Relaxed point defects in Cu13Ge2 (P-1)

Each is one defect in a periodic cell, named by the atoms that it adds and removes. Nearby atoms may have rearranged, and its site needn't be the most stable one. Unless it was free, the lattice is the bulk crystal's, which may come from another functional.

One interstitial F atom (Cu65FGe10), relaxed in r2SCAN with the lattice free:
76
Lattice="5.0666 -4.1245 6.4356 8.1511 -2.345 -6.528 0.8999 8.5739 6.5224" pbc="T T T"
Ge 8.084 -2.395 -4.004
Cu 6.779 -0.155 -3.904
Cu 10.269 -2.359 -2.637
Ge 8.985 -0.085 -2.549
Ge 4.55 -0.015 -2.547
Cu 7.427 1.985 -2.533
Cu 8.086 -2.231 -1.351
Cu 9.597 -4.321 -1.301
Cu 6.705 -0.105 -1.285
Cu 2.262 -0.047 -1.285
Cu 8.302 4.072 -1.337
Cu 5.274 2.075 -1.236
Cu 11.788 -4.354 -0.083
Cu 10.32 -2.254 -0.093
Cu 8.912 -0.105 -0.052
Cu 6.139 4.138 -0.069
Cu 5.924 -2.181 -0.014
Cu 4.476 -0.014 0
Cu 7.499 2.03 -0.006
Cu 12.474 -2.278 1.074
Cu 8.12 -2.216 1.19
Cu 2.2 -0.074 1.198
Cu 6.691 -0.053 1.225
Cu 11.089 -0.126 1.2
Cu 8.272 4.098 1.215
Cu 9.615 -4.284 1.251
Cu 9.715 2.018 1.276
Cu 0.8 2.095 1.294
Cu 5.312 2.09 1.274
Cu 7.393 -4.243 2.539
Cu 5.949 -2.162 2.542
Cu 10.36 -2.188 2.509
Ge 4.468 -0.195 2.497
Ge 8.847 -0.149 2.468
Cu 10.498 4.125 2.521
Cu 6.067 4.209 2.547
Cu 3.128 1.73 2.56
Cu 7.528 2.091 2.581
F 3.079 3.709 2.619
Cu 8.103 -2.117 3.85
Cu 6.632 0.009 3.831
Cu 11.099 -0.038 3.814
Cu 3.641 -2.067 3.889
Ge 5.358 2.248 3.948
Ge 9.766 2.189 3.913
Cu 8.259 4.224 3.905
Cu 6.762 6.322 3.894
Cu 3.978 4.448 4.25
Cu 8.877 0.003 4.992
Cu 4.39 0.066 5.095
Cu 5.888 -2.015 5.206
Cu 7.511 2.13 5.209
Cu 11.952 2.098 5.167
Cu 3.029 2.186 5.227
Cu 1.601 4.343 5.27
Cu 6.137 4.312 5.312
Cu 4.619 6.483 5.289
Cu 8.08 -2.051 6.406
Cu 6.631 0.053 6.391
Cu 9.728 2.212 6.422
Cu 5.229 2.188 6.461
Cu 8.286 4.303 6.496
Cu 2.373 6.396 6.472
Cu 0.914 8.537 6.508
Cu 3.8 4.319 6.613
Cu 9.004 0.111 7.334
Cu 11.9 2.146 7.693
Cu 7.439 2.21 7.696
Cu 6.056 4.335 7.81
Cu 4.563 6.396 7.767
Cu 6.292 0.244 8.971
Ge 9.615 2.147 8.963
Ge 5.082 2.244 8.974
Cu 3.804 4.396 9.113
Cu 7.409 2.275 10.341
Ge 6.067 4.483 10.433
